Relaxed structures: R-3m KYS2(0001) on Cmcm Ta3N5(001)

6 cells of KYS2(0001) on 4 of Ta3N5(001), with [11-20] along [100]; the film is strained by −2.1% and −3.8% in the plane and +2.1% along its normal. The learned potential PET-MAD placed the film on the substrate, for up to three pairs of terminations. DFT then relaxed up to 6 Å on each side of the interface, with the rest of the substrate held and the rest of the film rigid, and the same atoms of each slab alone.

The interface (18 K, 100 N, 36 S, 60 Ta and 18 Y atoms), relaxed in r2SCAN+rVV10:
232
Lattice="3.874 0 0 0 20.4808 0 0 0 60.48" pbc="T T F"
N 1.934 2.02 6.518
N 3.871 7.14 6.518
N 1.934 12.26 6.518
N 3.871 17.38 6.518
Ta 3.871 1.461 6.783
Ta 1.934 6.581 6.783
Ta 3.871 11.702 6.783
Ta 1.934 16.822 6.783
N 1.935 4.817 7.24
N 3.872 9.937 7.24
N 1.935 15.057 7.24
N 3.872 20.177 7.24
Ta 1.936 3.241 8.343
Ta 3.873 8.361 8.343
Ta 1.936 13.481 8.343
Ta 3.873 18.601 8.343
N 3.873 2.507 8.453
N 1.936 7.627 8.453
N 3.873 12.748 8.453
N 1.936 17.868 8.453
N 1.939 4.658 9.851
N 0.002 9.778 9.851
N 1.939 14.898 9.851
N 0.002 20.018 9.851
N 1.937 1.987 10.254
N 3.873 7.107 10.254
N 1.937 12.227 10.254
N 3.873 17.347 10.254
Ta 0.002 1.381 10.452
Ta 1.94 6.501 10.452
Ta 0.002 11.621 10.452
Ta 1.94 16.741 10.452
Ta 1.937 3.752 11.665
Ta 0 8.872 11.665
Ta 1.937 13.992 11.665
Ta 0 19.112 11.665
N 0 3.158 11.805
N 1.937 8.278 11.805
N 0 13.398 11.805
N 1.937 18.518 11.805
N 0 0.482 12.272
N 1.937 5.602 12.272
N 0 10.722 12.272
N 1.937 15.842 12.272
Ta 0 2.016 13.616
N 1.937 2.694 13.616
Ta 1.937 7.136 13.616
N 0 7.814 13.616
Ta 0 12.257 13.616
N 1.937 12.934 13.616
Ta 1.937 17.377 13.616
N 0 18.054 13.616
N 0 0.482 14.96
N 1.937 5.602 14.96
N 0 10.722 14.96
N 1.937 15.842 14.96
N 0 3.158 15.428
N 1.937 8.278 15.428
N 0 13.398 15.428
N 1.937 18.518 15.428
Ta 1.937 3.752 15.568
Ta 0 8.872 15.568
Ta 1.937 13.992 15.568
Ta 0 19.112 15.568
Ta 0 1.369 16.801
Ta 1.937 6.489 16.801
Ta 0 11.609 16.801
Ta 1.937 16.729 16.801
N 1.937 1.963 16.941
N 0 7.083 16.941
N 1.937 12.203 16.941
N 0 17.323 16.941
N 1.937 4.639 17.408
N 0 9.759 17.408
N 1.937 14.879 17.408
N 0 19.999 17.408
N 0 2.426 18.752
Ta 1.937 3.104 18.752
N 1.937 7.547 18.752
Ta 0 8.224 18.752
N 0 12.667 18.752
Ta 1.937 13.344 18.752
N 1.937 17.787 18.752
Ta 0 18.464 18.752
N 1.937 4.639 20.096
N 0 9.759 20.096
N 1.937 14.879 20.096
N 0 19.999 20.096
N 1.937 1.963 20.564
N 0 7.083 20.564
N 1.937 12.203 20.564
N 0 17.323 20.564
Ta 0 1.369 20.704
Ta 1.937 6.489 20.704
Ta 0 11.609 20.704
Ta 1.937 16.729 20.704
Ta 1.937 3.752 21.937
Ta 0 8.872 21.937
Ta 1.937 13.992 21.937
Ta 0 19.112 21.937
N 0 3.158 22.077
N 1.937 8.278 22.077
N 0 13.398 22.077
N 1.937 18.518 22.077
N 0 0.482 22.544
N 1.937 5.602 22.544
N 0 10.722 22.544
N 1.937 15.842 22.544
Ta 0 2.016 23.888
N 1.937 2.694 23.888
Ta 1.937 7.136 23.888
N 0 7.814 23.888
Ta 0 12.257 23.888
N 1.937 12.934 23.888
Ta 1.937 17.377 23.888
N 0 18.054 23.888
N 0 0.482 25.232
N 1.937 5.602 25.232
N 0 10.722 25.232
N 1.937 15.842 25.232
N 0 3.158 25.7
N 1.937 8.278 25.7
N 0 13.398 25.7
N 1.937 18.518 25.7
Ta 1.937 3.752 25.84
Ta 0 8.872 25.84
Ta 1.937 13.992 25.84
Ta 0 19.112 25.84
Ta 1.937 6.446 27.046
Ta 0 11.649 27.023
Ta 1.938 16.776 27.042
Ta 0.001 1.387 27.088
N 0 7.095 27.244
N 0.001 17.321 27.214
N 1.938 1.977 27.274
N 1.937 12.22 27.264
N 0.001 9.791 27.646
N 0.001 20.003 27.648
N 1.937 4.625 27.67
N 1.937 14.903 27.653
N 1.938 7.629 29.009
Ta 0.001 8.373 29.047
N 1.939 17.835 29.021
N 0.003 2.362 29.143
N 3.873 12.791 29.073
Ta 1.936 13.564 29.127
Ta 0.002 18.531 29.084
Ta 1.94 3.051 29.204
N 1.943 4.722 30.309
N 3.87 9.917 30.27
N 1.938 15.101 30.321
N 0.002 20.059 30.266
Ta 1.94 6.523 30.626
Ta 3.871 11.704 30.708
Ta 1.939 16.896 30.831
N 0.002 7.047 30.884
N 0.003 17.387 30.868
Ta 0.003 1.21 30.987
N 1.94 1.922 30.966
N 1.935 12.267 30.96
K 0.001 14.646 32.109
K 0.013 4.197 32.248
K 0.041 8.94 32.721
S 0.017 0.153 33.544
S 1.95 16.698 33.533
S 1.96 3.428 34.359
S 0.033 6.571 34.438
S 0.029 13.198 34.429
S 1.973 10.024 34.576
Y 0.017 18.082 35.021
Y 1.957 1.015 35.371
Y 1.964 14.537 35.706
Y 1.97 7.696 35.947
Y 0.025 4.322 35.964
Y 0.034 11.127 36.039
S 1.955 19.081 36.598
S 0.025 15.983 36.941
S 0.021 1.887 37.163
S 1.964 5.451 37.493
S 0.033 8.846 37.492
S 1.969 12.432 37.455
K 1.967 3.21 39.472
K 0.03 6.623 39.472
K 1.967 10.037 39.472
K 0.03 13.45 39.472
K 1.967 16.864 39.472
K 0.03 20.277 39.472
S 1.966 0.93 41.653
S 0.029 4.343 41.653
S 1.966 7.757 41.653
S 0.029 11.17 41.653
S 1.966 14.584 41.653
S 0.029 17.997 41.653
Y 0.03 2.071 43.186
Y 1.967 5.485 43.186
Y 0.03 8.898 43.186
Y 1.967 12.312 43.186
Y 0.03 15.725 43.186
Y 1.967 19.139 43.186
S 1.967 3.215 44.719
S 0.03 6.628 44.719
S 1.967 10.041 44.719
S 0.03 13.455 44.719
S 1.967 16.868 44.719
S 0.03 20.282 44.719
K 1.967 0.934 46.898
K 0.03 4.348 46.898
K 1.967 7.761 46.898
K 0.03 11.175 46.898
K 1.967 14.588 46.898
K 0.03 18.001 46.898
S 1.966 5.51 49.049
S 1.966 12.337 49.049
S 1.966 19.164 49.049
S 0.029 2.068 49.053
S 0.029 8.895 49.053
S 0.029 15.722 49.053
Y 1.966 3.248 50.573
Y 0.029 6.628 50.605
Y 1.966 10.075 50.573
Y 0.029 13.455 50.605
Y 1.966 16.902 50.573
Y 0.029 20.282 50.605
S 1.967 0.959 52.131
S 0.031 4.379 52.104
S 1.967 7.786 52.131
S 0.031 11.206 52.104
S 1.967 14.613 52.131
S 0.031 18.033 52.104
K 0.033 2.141 54.004
K 0.033 8.968 54.004
K 0.033 15.795 54.004

The strained slab of R-3m KYS2(0001) alone (18 K, 36 S and 18 Y atoms), relaxed in r2SCAN+rVV10:
72
Lattice="3.874 0 0 0 20.4808 0 0 0 35.84" pbc="T T F"
K 0.042 2.01 7.122
K 0.042 8.837 7.121
K 0.042 15.664 7.121
S 1.978 3.189 8.961
S 0.041 6.592 8.978
S 1.978 10.016 8.961
S 0.041 13.419 8.978
S 1.978 16.843 8.961
S 0.041 20.246 8.979
Y 1.978 0.899 10.516
Y 0.041 4.352 10.49
Y 1.978 7.726 10.516
Y 0.041 11.178 10.489
Y 1.978 14.552 10.516
Y 0.041 18.005 10.49
S 0.041 2.078 12.032
S 1.978 5.468 12.036
S 0.041 8.904 12.032
S 1.978 12.294 12.036
S 0.041 15.731 12.032
S 1.978 19.121 12.036
K 1.977 3.22 14.207
K 0.04 6.633 14.207
K 1.977 10.047 14.207
K 0.04 13.46 14.207
K 1.977 16.873 14.207
K 0.04 20.287 14.207
S 1.977 0.94 16.388
S 0.04 4.353 16.388
S 1.977 7.766 16.388
S 0.04 11.18 16.388
S 1.977 14.593 16.388
S 0.04 18.007 16.388
Y 0.04 2.081 17.921
Y 1.977 5.495 17.921
Y 0.04 8.908 17.921
Y 1.977 12.322 17.921
Y 0.04 15.735 17.921
Y 1.977 19.149 17.921
S 1.977 3.224 19.454
S 0.04 6.638 19.454
S 1.977 10.051 19.454
S 0.04 13.465 19.454
S 1.977 16.878 19.454
S 0.04 20.292 19.454
K 1.977 0.944 21.633
K 0.04 4.357 21.633
K 1.977 7.771 21.633
K 0.04 11.184 21.633
K 1.977 14.598 21.633
K 0.04 18.011 21.633
S 0.039 2.078 23.788
S 1.976 5.52 23.785
S 0.039 8.905 23.788
S 1.976 12.347 23.785
S 0.039 15.732 23.788
S 1.976 19.174 23.785
Y 1.976 3.258 25.308
Y 0.039 6.638 25.34
Y 1.976 10.085 25.308
Y 0.039 13.465 25.34
Y 1.976 16.912 25.308
Y 0.039 20.292 25.34
S 0.041 4.389 26.839
S 0.041 11.216 26.839
S 0.041 18.043 26.839
S 1.977 0.969 26.866
S 1.977 7.796 26.866
S 1.977 14.623 26.866
K 0.043 2.151 28.739
K 0.043 8.978 28.739
K 0.043 15.805 28.739
